Relaxed structures: Fm-3m TaN(100) on R-3m CaCN2(11-20)

10 cells of TaN(100) on 3 of CaCN2(11-20), with [011] along [1-100]; the film is strained by +2.3% and −4.4% in the plane and +0.8% along its normal. The learned potential PET-MAD placed the film on the substrate, for up to three pairs of terminations. DFT then relaxed up to 6 Å on each side of the interface, with the rest of the substrate held and the rest of the film rigid, and the same atoms of each slab alone.

The interface (30 C, 30 Ca, 120 N and 60 Ta atoms), relaxed in r2SCAN+rVV10:
240
Lattice="-2.4998 5.8386 0 -13.6369 -5.8386 0 0 0 44.8" pbc="T T F"
N -14.466 -0.651 7.242
N -9.087 -0.651 7.242
N -3.708 -0.651 7.242
C -13.43 0.005 7.215
C -8.051 0.005 7.215
C -2.672 0.005 7.215
N -12.392 0.66 7.221
N -7.013 0.66 7.221
N -1.634 0.66 7.221
Ca -14.875 -2.913 7.363
Ca -9.496 -2.913 7.363
Ca -6.617 2.926 7.363
Ca -16.126 0.003 8.927
Ca -10.747 0.003 8.927
Ca -5.368 0.003 8.927
N -11.076 -2.415 9.044
N -5.697 -2.415 9.044
N -2.818 3.424 9.044
N -13.308 -3.416 9.056
C -12.192 -2.915 9.058
C -6.813 -2.915 9.058
N -10.429 2.423 9.056
N -5.05 2.423 9.056
C -3.934 2.923 9.058
C -13.446 0.001 10.845
C -8.067 0.002 10.845
C -2.688 0.002 10.845
N -12.315 0.48 10.842
N -6.936 0.48 10.842
N -1.557 0.48 10.842
Ca -14.883 -2.918 10.899
Ca -9.504 -2.918 10.899
N -14.577 -0.477 10.853
N -9.198 -0.477 10.853
N -3.819 -0.477 10.853
Ca -6.625 2.921 10.899
N -13.328 -3.403 12.709
N -7.949 -3.404 12.709
C -12.197 -2.919 12.709
C -6.818 -2.919 12.709
N -11.066 -2.435 12.709
N -5.688 -2.435 12.709
Ca -10.758 0 12.709
Ca -5.379 0 12.709
Ca 0 0 12.709
N -5.07 2.435 12.709
C -3.939 2.919 12.709
N -2.808 3.403 12.709
Ca -9.508 -2.919 14.542
N -14.578 -0.484 14.542
N -9.199 -0.484 14.542
N -3.82 -0.484 14.542
C -13.447 0 14.542
C -8.068 0 14.542
C -2.689 0 14.542
N -12.316 0.484 14.542
N -6.938 0.484 14.542
N -1.559 0.484 14.542
Ca -6.629 2.919 14.542
Ca -1.25 2.919 14.542
N -13.328 -3.403 16.375
N -7.949 -3.404 16.375
C -12.197 -2.919 16.375
C -6.818 -2.919 16.375
N -11.066 -2.435 16.375
N -5.688 -2.435 16.375
Ca -10.758 0 16.375
Ca -5.379 0 16.375
Ca 0 0 16.375
N -5.07 2.435 16.375
C -3.939 2.919 16.375
N -2.808 3.403 16.375
Ca -9.508 -2.919 18.209
N -14.578 -0.484 18.209
N -9.199 -0.484 18.209
N -3.82 -0.484 18.209
C -13.447 0 18.209
C -8.068 0 18.209
C -2.689 0 18.209
N -12.316 0.484 18.209
N -6.938 0.484 18.209
N -1.559 0.484 18.209
Ca -6.629 2.919 18.209
Ca -1.25 2.919 18.209
C -6.819 -2.912 19.98
N -5.758 -2.295 19.982
Ca -10.81 -0.113 19.999
Ca -5.322 0.127 20.006
N -10.381 2.31 19.985
N -13.359 -3.418 20.134
C -12.2 -3.008 20.121
N -11.042 -2.592 20.103
Ca -0.001 0.001 20.087
N -5.098 2.609 20.106
C -3.938 3.018 20.124
N -2.775 3.421 20.139
N -9.077 -0.67 21.484
C -8.062 0.01 21.469
N -7.047 0.691 21.494
Ca -9.314 -3.037 21.858
N -14.434 -0.508 21.935
N -1.704 0.513 21.942
Ca -6.837 3.064 21.862
C -13.281 -0.069 21.987
C -2.862 0.087 22.005
N -12.131 0.365 22.022
Ca -14.882 -2.916 22.079
N -4.017 -0.333 22.05
Ca -10.125 -0.242 23.583
Ca 0 0.003 23.578
Ca -6.038 0.308 23.622
N -12.912 -3.548 23.677
C -11.791 -3.049 23.674
C -6.795 -2.908 23.735
N -10.659 -2.559 23.749
N -8.806 1.796 23.749
C -4.34 3.089 23.684
N -3.2 3.545 23.694
N -7.277 -1.773 23.755
N -5.487 2.635 23.754
N -10.986 -4.656 25.831
N -8.275 -3.456 25.933
N -14.844 -2.904 25.884
N -12.241 -1.614 25.942
N -9.466 -0.515 25.876
N -0.022 -0.004 25.921
N -6.645 0.553 25.941
N -3.916 1.606 25.89
N -7.827 3.466 25.934
N -5.112 4.708 25.923
Ta -10.297 -2.539 26.12
Ta -8.707 1.536 26.145
Ta -5.795 2.606 26.145
Ta -12.881 -3.72 26.16
Ta -7.403 -1.546 26.152
Ta -11.604 0.485 26.25
Ta -3.206 3.697 26.161
Ta -14.176 -0.88 26.274
Ta -4.541 -0.447 26.285
Ta -1.971 0.962 26.269
Ta -9.412 -0.568 28.089
Ta -6.795 0.588 28.104
Ta -10.612 2.301 28.147
Ta -13.551 -5.722 28.162
Ta -10.991 -4.648 28.176
Ta -5.481 -2.233 28.178
Ta -12.02 -1.732 28.16
Ta -2.802 -1.188 28.2
Ta -3.981 1.859 28.184
Ta -1.356 2.95 28.179
N -12.943 -3.658 28.412
N -10.083 -2.658 28.418
N -7.478 -1.455 28.43
N -14.097 -0.918 28.387
N -4.779 -0.154 28.437
N -11.41 0.307 28.409
N -1.985 0.854 28.379
N -8.672 1.5 28.426
N -6.023 2.613 28.413
N -3.279 3.946 28.418
N -13.62 -5.726 30.4
N -10.971 -4.612 30.388
N -5.472 -2.276 30.427
N -12.114 -1.707 30.396
N -9.482 -0.523 30.398
N -6.682 0.496 30.387
N -3.977 1.861 30.413
N -10.634 2.296 30.394
N -1.292 2.909 30.401
N -5.23 4.592 30.409
Ta -12.932 -3.661 30.686
Ta -10.107 -2.604 30.682
Ta -7.516 -1.482 30.684
Ta -14.15 -0.86 30.686
Ta -4.645 -0.237 30.676
Ta -11.498 0.344 30.687
Ta -2.045 0.836 30.689
Ta -8.618 1.462 30.692
Ta -6.029 2.547 30.685
Ta -3.196 3.909 30.679
Ta -13.674 -5.742 32.66
Ta -10.947 -4.574 32.66
Ta -8.22 -3.406 32.66
Ta -14.924 -2.823 32.66
Ta -5.492 -2.239 32.66
Ta -12.197 -1.655 32.66
Ta -2.765 -1.071 32.66
Ta -9.47 -0.487 32.66
Ta -6.742 0.681 32.66
Ta -4.015 1.848 32.66
N -12.939 -3.698 32.905
N -10.211 -2.53 32.905
N -7.484 -1.363 32.905
N -14.189 -0.779 32.905
N -4.757 -0.195 32.905
N -11.461 0.389 32.905
N -2.029 0.973 32.905
N -8.734 1.557 32.905
N -6.006 2.724 32.905
N -3.279 3.892 32.905
N -13.663 -5.742 34.897
N -10.936 -4.574 34.897
N -8.209 -3.406 34.897
N -14.913 -2.822 34.897
N -5.481 -2.238 34.897
N -12.186 -1.654 34.897
N -2.754 -1.071 34.897
N -9.459 -0.487 34.897
N -6.731 0.681 34.897
N -4.004 1.849 34.897
Ta -12.922 -3.7 35.16
Ta -10.195 -2.532 35.16
Ta -7.467 -1.364 35.16
Ta -14.172 -0.78 35.16
Ta -4.74 -0.197 35.16
Ta -11.444 0.387 35.16
Ta -2.012 0.971 35.16
Ta -8.717 1.555 35.16
Ta -5.99 2.723 35.16
Ta -3.262 3.89 35.16
Ta -13.657 -5.755 37.092
Ta -10.929 -4.587 37.092
Ta -8.202 -3.419 37.092
Ta -14.907 -2.836 37.092
Ta -5.475 -2.252 37.092
Ta -12.179 -1.668 37.092
Ta -2.747 -1.084 37.092
Ta -9.452 -0.5 37.092
Ta -6.724 0.668 37.092
Ta -3.997 1.835 37.092
N -12.918 -3.712 37.454
N -10.191 -2.544 37.454
N -7.463 -1.376 37.454
N -14.168 -0.792 37.454
N -4.736 -0.209 37.454
N -11.441 0.375 37.454
N -2.008 0.959 37.454
N -8.713 1.543 37.454
N -5.986 2.711 37.454
N -3.258 3.879 37.454

The strained slab of Fm-3m TaN(100) alone (60 N and 60 Ta atoms), relaxed in r2SCAN+rVV10:
120
Lattice="-2.4998 5.8386 0 -13.6369 -5.8386 0 0 0 25.6" pbc="T T F"
N -10.882 -4.658 6.994
N -8.193 -3.478 7.036
N -14.861 -2.9 7.013
N -5.449 -2.326 6.982
N -12.173 -1.745 7.017
N -2.715 -1.136 7.039
N -9.414 -0.571 6.987
N -0.012 -0.003 6.999
N -6.708 0.622 7.036
N -3.981 1.752 6.992
Ta -12.882 -3.808 7.397
Ta -10.181 -2.603 7.394
Ta -7.433 -1.431 7.405
Ta -14.153 -0.843 7.39
Ta -4.723 -0.278 7.407
Ta -11.407 0.29 7.401
Ta -1.982 0.909 7.395
Ta -8.706 1.488 7.403
Ta -5.957 2.662 7.404
Ta -3.224 3.788 7.403
Ta -13.56 -5.724 9.327
Ta -11.024 -4.638 9.326
Ta -5.457 -2.285 9.345
Ta -12.063 -1.669 9.32
Ta -9.504 -0.548 9.338
Ta -6.676 0.512 9.328
Ta -3.928 1.846 9.339
Ta -10.592 2.332 9.324
Ta -1.362 2.921 9.322
Ta -5.288 4.619 9.329
N -12.957 -3.632 9.549
N -10.11 -2.66 9.53
N -14.116 -0.918 9.521
N -1.985 0.818 9.528
N -7.495 -1.453 9.562
N -4.682 -0.223 9.564
N -11.486 0.403 9.557
N -8.621 1.455 9.553
N -5.989 2.57 9.55
N -3.266 3.938 9.556
N -13.608 -5.734 11.545
N -10.983 -4.614 11.544
N -12.102 -1.715 11.538
N -6.649 0.472 11.543
N -10.612 2.271 11.541
N -1.297 2.913 11.538
N -5.215 4.585 11.544
N -5.472 -2.266 11.567
N -9.485 -0.517 11.56
N -3.97 1.849 11.561
Ta -12.943 -3.661 11.836
Ta -10.089 -2.623 11.834
Ta -7.525 -1.506 11.842
Ta -14.139 -0.871 11.829
Ta -4.612 -0.25 11.842
Ta -11.513 0.344 11.84
Ta -2.03 0.831 11.833
Ta -8.576 1.457 11.841
Ta -6.027 2.547 11.839
Ta -3.194 3.912 11.838
Ta -13.662 -5.761 13.804
Ta -10.935 -4.593 13.804
Ta -8.207 -3.425 13.804
Ta -14.912 -2.841 13.804
Ta -5.48 -2.257 13.804
Ta -12.185 -1.674 13.804
Ta -2.752 -1.09 13.804
Ta -9.457 -0.506 13.804
Ta -6.73 0.662 13.804
Ta -4.002 1.83 13.804
N -12.926 -3.717 14.05
N -10.199 -2.549 14.05
N -7.472 -1.382 14.05
N -14.176 -0.798 14.05
N -4.744 -0.214 14.05
N -11.449 0.37 14.05
N -2.017 0.954 14.05
N -8.722 1.538 14.05
N -5.994 2.705 14.05
N -3.267 3.873 14.05
N -13.651 -5.76 16.042
N -10.924 -4.593 16.042
N -8.196 -3.425 16.042
N -14.901 -2.841 16.042
N -5.469 -2.257 16.042
N -12.174 -1.673 16.042
N -2.741 -1.089 16.042
N -9.446 -0.506 16.042
N -6.719 0.662 16.042
N -3.991 1.83 16.042
Ta -12.91 -3.719 16.305
Ta -10.182 -2.551 16.305
Ta -7.455 -1.383 16.305
Ta -14.159 -0.799 16.305
Ta -4.727 -0.215 16.305
Ta -11.432 0.368 16.305
Ta -2 0.952 16.305
Ta -8.705 1.536 16.305
Ta -5.977 2.704 16.305
Ta -3.25 3.872 16.305
Ta -13.644 -5.774 18.237
Ta -10.917 -4.606 18.237
Ta -8.19 -3.438 18.237
Ta -14.894 -2.854 18.237
Ta -5.462 -2.271 18.237
Ta -12.167 -1.687 18.237
Ta -2.735 -1.103 18.237
Ta -9.44 -0.519 18.237
Ta -6.712 0.649 18.237
Ta -3.985 1.816 18.237
N -12.905 -3.731 18.599
N -10.178 -2.563 18.599
N -7.451 -1.395 18.599
N -14.155 -0.811 18.599
N -4.723 -0.227 18.599
N -11.428 0.357 18.599
N -1.996 0.94 18.599
N -8.701 1.524 18.599
N -5.973 2.692 18.599
N -3.246 3.86 18.599
